Relaxed structures from a DFT study of N on O's site in amorphous In-Ga-Zn oxide (In:Ga:Zn = 3:1:2)

They can include metastable forms and reference structures, such as a clean host or a free molecule. Learned potentials proposed many of the starting structures, and made any amorphous part.

A periodic cell (Ga12In36NO95Zn24, net moment 1 μB), relaxed in HSE06:
168
Lattice="12.8635 0 0 0 12.8635 0 0 0 12.8635" pbc="T T T"
O 6.007 8.994 0.038
Ga 12.043 9.992 0.114
In 3.573 12.357 0.241
O 6.467 1.548 0.334
In 12.783 4.583 0.255
Zn 3.234 5.842 0.258
O 12.07 8.041 0.35
Zn 4.109 8.814 0.275
In 9.906 7.897 0.443
O 10.184 9.905 0.357
O 10.903 3.29 0.453
O 1.353 3.209 0.562
O 1.304 6.355 0.597
O 4.424 4.16 0.783
O 2.973 10.354 0.817
O 3.438 1.432 0.911
In 6.807 10.699 1.081
In 9.642 4.822 1.202
Zn 8.315 1.423 1.277
O 7.996 3.48 1.318
O 8.448 12.009 1.334
O 4.292 7.182 1.35
O 0.102 0.639 1.526
In 6.503 7.293 1.498
N 5.26 12.075 1.549
O 0.096 10.506 1.647
Zn 11.541 2.008 1.723
O 8.62 6.782 1.673
Zn 1.787 1.925 1.901
O 11.715 5.359 1.909
In 5.404 1.23 2.117
In 12.802 7.197 2.155
Ga 1.796 10.104 2.197
O 7.099 9.186 2.421
O 9.945 1.066 2.633
Ga 4.49 4.348 2.597
O 10.76 7.91 2.832
O 1.726 8.408 2.91
Ga 9.252 12.154 2.936
O 6.058 5.352 3.046
In 12.669 12.118 3.133
O 2.998 5.191 3.167
O 7.257 1.602 3.321
O 9.383 4.793 3.328
In 3.434 7.221 3.281
O 4.851 2.74 3.393
O 12.101 2.783 3.446
In 7.47 3.712 3.352
O 1.794 11.499 3.446
Ga 9.423 6.768 3.535
O 10.805 11.37 3.464
O 2.092 2.01 3.751
Zn 10.897 9.452 3.991
In 11.608 4.782 4.057
O 0.251 6.411 4.065
O 5.093 7.836 4.237
Zn 7.501 9.67 4.209
O 7.968 11.776 4.219
O 7.999 7.459 4.436
In 10.63 1.646 4.555
Zn 1.752 5.195 4.634
Zn 3.707 1.866 4.777
Ga 0.69 2.194 4.845
O 12.474 0.568 4.905
Zn 7.47 0.646 5.01
In 6.391 6.283 5.034
Ga 2.592 11.453 5.109
O 3.938 12.742 5.143
O 10.405 6.18 5.203
In 1.063 8.103 5.248
O 12.462 9.52 5.155
O 9.36 9.719 5.194
O 0.465 4.025 5.416
O 7.182 4.2 5.377
O 2.683 6.736 5.445
O 2.716 9.598 5.449
O 10.64 3.406 5.689
O 9.329 0.726 5.84
Zn 9.329 11.553 5.835
In 4.564 8.718 6.064
O 6.641 9.341 6.051
In 8.576 8.275 6.449
O 4.291 2.604 6.489
In 9.218 4.696 6.535
O 1.343 1.796 6.616
O 1.647 11.75 6.678
O 6.591 0.92 6.832
O 7.99 6.302 6.822
O 5.303 6.715 6.808
Zn 11.314 6.852 6.759
In 6.271 3.118 6.931
Zn 11.784 9.814 6.926
O 0.291 7.253 7.07
In 4.622 12.844 7.095
In 0.023 0.114 7.151
In 12.27 3.704 7.207
Zn 3.397 6.244 7.218
O 4.454 10.683 7.22
O 11.108 11.64 7.196
O 10.41 8.46 7.532
Zn 9.796 1.725 7.593
O 8.41 3.093 7.724
O 8.242 11.406 7.652
O 11.716 1.769 7.843
O 10.979 5.209 7.834
In 2.672 2.769 7.946
O 3.328 8.276 7.941
In 2.386 10.199 7.858
In 6.509 10.148 7.989
O 3.204 4.775 8.446
Ga 7.449 0.259 8.468
In 6.754 6.441 8.456
O 7.717 8.518 8.527
O 0.349 9.727 8.468
Ga 9.869 11.659 8.585
O 3.662 0.957 8.677
O 6.189 4.312 8.655
O 0.789 3.676 8.752
Ga 0.226 7.89 8.78
O 5.926 12.029 8.818
O 9.249 0.469 9.032
O 0.29 12.693 9.314
Zn 7.632 3.266 9.563
O 8.89 6.188 9.561
In 9.656 8.38 9.569
In 12.748 2.069 9.846
O 1.563 7.138 9.804
O 2.911 11.042 9.796
O 6.857 1.398 9.861
Zn 1.611 5.096 9.905
O 11.61 7.493 9.884
In 3.848 7.952 9.93
O 10.334 10.513 9.919
Zn 2.147 0.118 10.031
O 10.914 3.351 10.009
Zn 4.571 4.746 9.973
In 10.928 5.431 10.042
O 5.37 6.588 9.993
O 5.45 9.601 9.967
Zn 12.372 10.918 10.034
Zn 4.9 1.461 10.129
Ga 4.741 11.3 10.072
O 2.034 2.036 10.508
O 4.916 3.105 11.123
O 12.768 5.351 11.194
Zn 6.977 9.35 11.243
O 8.139 3.773 11.336
O 2.974 5.025 11.345
O 4.758 12.607 11.348
In 8.085 6.064 11.438
O 8.575 8.237 11.445
O 0.257 9.611 11.422
In 10.044 2.447 11.581
O 2.924 8.531 11.646
Zn 2.042 10.314 11.569
Zn 7.026 0.399 11.654
O 12.082 1.505 11.687
In 0.617 7.405 11.702
O 7.491 11.267 11.78
O 1.716 12.309 12.033
O 9.009 0.84 12.242
In 3.024 3.007 12.172
O 11.679 11.714 12.165
O 10.029 5.944 12.284
In 9.531 11.634 12.275
Ga 0.059 0.153 12.551
In 6.368 3.673 12.681
O 6.604 5.816 12.771

A periodic cell (Ga12In36NO95Zn24, charge -1), relaxed in r2SCAN:
168
Lattice="12.8635 0 0 0 12.8635 0 0 0 12.8635" pbc="T T T"
O 5.969 9.021 0.063
Ga 12.051 10.001 0.102
In 12.776 4.591 0.248
Zn 3.247 5.842 0.247
O 6.466 1.556 0.337
O 12.083 8.044 0.328
Zn 4.081 8.8 0.262
In 3.626 12.339 0.324
O 10.902 3.293 0.441
O 10.195 9.92 0.369
In 9.904 7.908 0.451
O 1.326 3.195 0.557
O 1.323 6.346 0.614
O 2.862 10.29 0.715
O 4.403 4.184 0.77
O 3.424 1.471 0.867
In 9.632 4.818 1.196
In 6.628 10.775 1.193
Zn 8.316 1.416 1.255
O 7.999 3.468 1.32
O 4.283 7.18 1.346
O 8.39 12.007 1.318
O 0.116 0.635 1.527
In 6.5 7.312 1.523
Zn 11.56 2.005 1.692
O 8.625 6.761 1.674
O 0.069 10.479 1.672
N 5.037 11.943 1.83
Zn 1.805 1.91 1.89
O 11.702 5.377 1.905
In 12.81 7.215 2.148
In 5.445 1.078 2.16
Ga 1.796 10.109 2.189
O 7.183 9.187 2.402
O 9.963 1.05 2.591
Ga 4.49 4.311 2.588
O 10.756 7.921 2.817
O 1.728 8.414 2.923
Ga 9.222 12.148 2.91
O 6.053 5.346 3.038
In 12.654 12.109 3.135
O 3.003 5.158 3.186
O 7.32 1.561 3.344
O 9.383 4.78 3.34
In 3.438 7.203 3.279
O 4.923 2.714 3.374
O 12.113 2.775 3.425
In 7.448 3.675 3.352
O 1.793 11.508 3.431
Ga 9.422 6.763 3.528
O 10.776 11.376 3.478
O 2.117 2.026 3.744
In 11.611 4.781 4.043
Zn 10.892 9.458 3.969
O 0.26 6.413 4.065
O 5.12 7.84 4.21
Zn 7.507 9.681 4.199
O 7.966 11.764 4.229
O 7.999 7.465 4.425
In 10.62 1.641 4.526
Zn 1.761 5.191 4.645
Zn 3.743 1.873 4.753
Ga 0.706 2.191 4.838
O 12.48 0.567 4.906
Zn 7.471 0.627 5.038
In 6.393 6.268 5.03
O 12.462 9.557 5.132
Ga 2.62 11.463 5.08
O 3.949 12.762 5.142
O 10.407 6.197 5.198
In 1.07 8.125 5.229
O 9.38 9.723 5.196
O 0.469 4.028 5.402
O 7.19 4.185 5.384
O 2.696 6.743 5.439
O 2.729 9.605 5.425
O 10.648 3.405 5.677
Zn 9.355 11.556 5.828
O 9.343 0.721 5.853
In 4.577 8.723 6.047
O 6.657 9.355 6.038
In 8.585 8.277 6.442
O 4.293 2.572 6.498
In 9.215 4.693 6.52
O 1.345 1.803 6.62
Zn 11.318 6.862 6.748
O 1.669 11.757 6.662
O 6.614 0.906 6.845
O 7.983 6.302 6.808
O 5.301 6.714 6.809
In 6.278 3.1 6.946
Zn 11.784 9.819 6.909
In 0.034 0.11 7.144
O 0.294 7.261 7.052
In 4.625 12.851 7.098
In 12.262 3.714 7.196
Zn 3.391 6.246 7.216
O 4.463 10.678 7.215
O 11.112 11.642 7.193
O 10.423 8.472 7.534
Zn 9.8 1.719 7.599
O 8.422 3.09 7.736
O 8.256 11.409 7.663
O 11.715 1.767 7.843
O 10.967 5.23 7.83
O 3.333 8.269 7.922
In 2.392 10.204 7.862
In 2.67 2.761 7.985
In 6.509 10.149 7.998
O 3.217 4.786 8.447
Ga 7.464 0.249 8.5
In 6.765 6.441 8.464
O 7.72 8.517 8.522
O 0.341 9.741 8.456
Ga 9.885 11.661 8.597
O 3.662 0.933 8.7
O 0.778 3.713 8.74
O 6.192 4.312 8.665
Ga 0.213 7.9 8.769
O 5.928 12.028 8.833
O 9.274 0.475 9.059
O 0.307 12.689 9.316
Zn 7.643 3.272 9.572
O 8.874 6.2 9.553
In 9.651 8.398 9.58
In 12.747 2.08 9.835
O 1.566 7.133 9.759
O 2.916 11.024 9.819
O 6.864 1.415 9.86
Zn 1.607 5.105 9.895
O 11.609 7.511 9.887
In 3.847 7.939 9.923
O 10.346 10.514 9.938
O 10.908 3.359 9.99
Zn 4.577 4.746 9.978
O 5.39 6.58 10.022
O 5.441 9.586 9.987
Zn 12.391 10.938 10.042
Zn 2.165 0.122 10.059
Zn 4.908 1.457 10.136
In 10.925 5.447 10.057
Ga 4.752 11.298 10.106
O 2.037 2.075 10.443
O 4.915 3.11 11.109
O 12.787 5.364 11.182
O 8.139 3.787 11.34
O 2.971 5.036 11.332
Zn 6.97 9.392 11.296
In 8.056 6.079 11.438
O 0.271 9.63 11.406
O 4.768 12.629 11.356
O 8.558 8.253 11.465
In 10.034 2.438 11.562
O 2.88 8.458 11.646
Zn 2.057 10.329 11.603
Zn 6.978 0.384 11.679
O 12.092 1.52 11.689
In 0.683 7.424 11.701
O 7.484 11.295 11.689
O 1.748 12.353 12.03
O 9.002 0.838 12.244
In 3.019 2.996 12.173
O 11.689 11.726 12.158
O 10.03 5.95 12.261
In 9.501 11.621 12.261
Ga 0.08 0.162 12.545
In 6.357 3.659 12.694
O 6.586 5.82 12.793

A periodic cell (Ga12In36NO95Zn24, charge -1), relaxed in HSE06:
168
Lattice="12.8635 0 0 0 12.8635 0 0 0 12.8635" pbc="T T T"
O 6.012 9.131 0.096
Ga 12.05 9.999 0.1
Zn 3.241 5.847 0.249
O 6.484 1.581 0.32
In 12.777 4.598 0.253
O 12.076 8.042 0.339
Zn 4.12 8.821 0.252
In 3.622 12.347 0.313
In 9.905 7.91 0.44
O 10.2 9.912 0.361
O 10.901 3.307 0.451
O 1.339 3.23 0.566
O 1.313 6.366 0.599
O 2.886 10.299 0.731
O 3.416 1.48 0.835
O 4.424 4.2 0.769
In 9.638 4.837 1.202
Zn 8.312 1.486 1.281
O 7.984 3.523 1.321
O 4.304 7.204 1.347
O 8.333 11.901 1.306
In 6.527 10.762 1.416
O 0.106 0.629 1.518
In 6.505 7.301 1.517
Zn 11.549 1.996 1.686
O 8.626 6.796 1.682
O 0.084 10.486 1.655
Zn 1.806 1.918 1.877
O 11.713 5.373 1.909
N 4.983 12.016 1.864
In 5.43 1.138 2.111
In 12.806 7.211 2.151
Ga 1.8 10.106 2.187
O 7.072 9.135 2.504
O 9.941 1.024 2.58
Ga 4.495 4.33 2.584
O 10.763 7.912 2.839
O 1.736 8.411 2.917
Ga 9.21 12.123 2.873
O 6.051 5.36 3.052
In 12.649 12.104 3.116
O 3.011 5.185 3.168
O 7.307 1.604 3.321
O 9.383 4.792 3.328
In 3.442 7.216 3.278
O 4.891 2.72 3.353
O 12.084 2.77 3.42
In 7.45 3.711 3.353
O 10.773 11.364 3.439
Ga 9.43 6.762 3.54
O 1.767 11.482 3.452
O 2.101 2.019 3.736
In 11.613 4.772 4.041
Zn 10.889 9.456 3.993
O 0.258 6.412 4.056
O 7.956 11.761 4.197
O 5.088 7.825 4.26
Zn 7.506 9.659 4.266
In 10.615 1.627 4.511
O 8.016 7.44 4.466
Zn 1.754 5.192 4.625
Zn 3.734 1.86 4.746
Ga 0.69 2.179 4.824
O 12.467 0.562 4.885
Zn 7.469 0.633 5.005
In 6.391 6.277 5.045
Ga 2.594 11.453 5.099
O 10.42 6.162 5.199
In 1.068 8.106 5.242
O 12.456 9.517 5.154
O 9.364 9.718 5.214
O 3.916 12.755 5.179
O 0.458 4.016 5.385
O 7.178 4.197 5.379
O 2.681 6.727 5.446
O 2.718 9.596 5.455
O 10.639 3.378 5.673
O 9.335 0.714 5.821
Zn 9.346 11.557 5.828
In 4.569 8.722 6.077
O 6.647 9.331 6.082
O 4.289 2.616 6.469
In 9.225 4.679 6.519
In 8.588 8.261 6.468
O 1.324 1.803 6.609
O 1.638 11.74 6.673
O 6.602 0.914 6.83
O 8.005 6.284 6.832
O 5.311 6.709 6.82
Zn 11.323 6.835 6.756
In 6.273 3.104 6.933
Zn 11.783 9.811 6.929
In 0.023 0.108 7.15
O 0.298 7.246 7.06
In 4.631 12.836 7.107
In 12.274 3.684 7.186
Zn 3.4 6.239 7.217
O 4.461 10.668 7.226
O 11.106 11.641 7.185
O 10.425 8.441 7.527
Zn 9.796 1.712 7.574
O 8.419 3.089 7.717
O 8.244 11.404 7.66
O 11.715 1.76 7.847
O 10.983 5.19 7.824
In 2.674 2.76 7.943
O 3.338 8.27 7.944
In 2.395 10.202 7.863
In 6.523 10.143 8.023
O 3.208 4.768 8.439
Ga 7.457 0.247 8.494
In 6.769 6.429 8.46
O 7.734 8.505 8.525
O 0.363 9.718 8.454
O 6.195 4.308 8.646
Ga 9.872 11.651 8.592
O 3.67 0.965 8.679
O 0.783 3.684 8.734
Ga 0.225 7.883 8.771
O 5.911 12.039 8.805
O 9.267 0.469 9.027
O 0.305 12.688 9.312
Zn 7.64 3.272 9.561
O 8.9 6.196 9.57
In 9.661 8.388 9.576
O 6.867 1.417 9.849
In 12.751 2.072 9.839
O 1.555 7.128 9.788
O 2.923 11.032 9.807
Zn 1.608 5.097 9.893
O 11.61 7.489 9.874
In 3.897 7.97 9.922
O 10.4 10.47 9.863
O 10.914 3.353 10.013
Zn 4.567 4.742 9.964
In 10.931 5.432 10.035
O 5.389 6.574 9.997
O 5.474 9.61 9.993
Zn 12.398 10.909 10.018
Zn 2.159 0.117 10.061
Zn 4.913 1.454 10.144
Ga 4.754 11.306 10.091
O 2.024 2.053 10.476
O 4.913 3.116 11.111
O 12.765 5.358 11.193
O 8.134 3.797 11.334
O 2.964 5.022 11.337
Zn 7.037 9.503 11.34
In 8.078 6.091 11.441
O 0.276 9.615 11.418
O 7.643 11.386 11.406
O 4.764 12.614 11.357
O 8.573 8.258 11.461
In 10.051 2.448 11.584
O 2.938 8.484 11.628
Zn 2.064 10.315 11.607
Zn 7.043 0.403 11.665
O 12.095 1.512 11.687
In 0.647 7.411 11.696
O 1.742 12.332 12.04
In 3.013 3.002 12.162
O 11.674 11.72 12.163
O 9.046 0.867 12.328
O 10.023 5.958 12.288
In 9.499 11.632 12.299
Ga 0.073 0.147 12.537
In 6.358 3.685 12.675
O 6.6 5.849 12.778
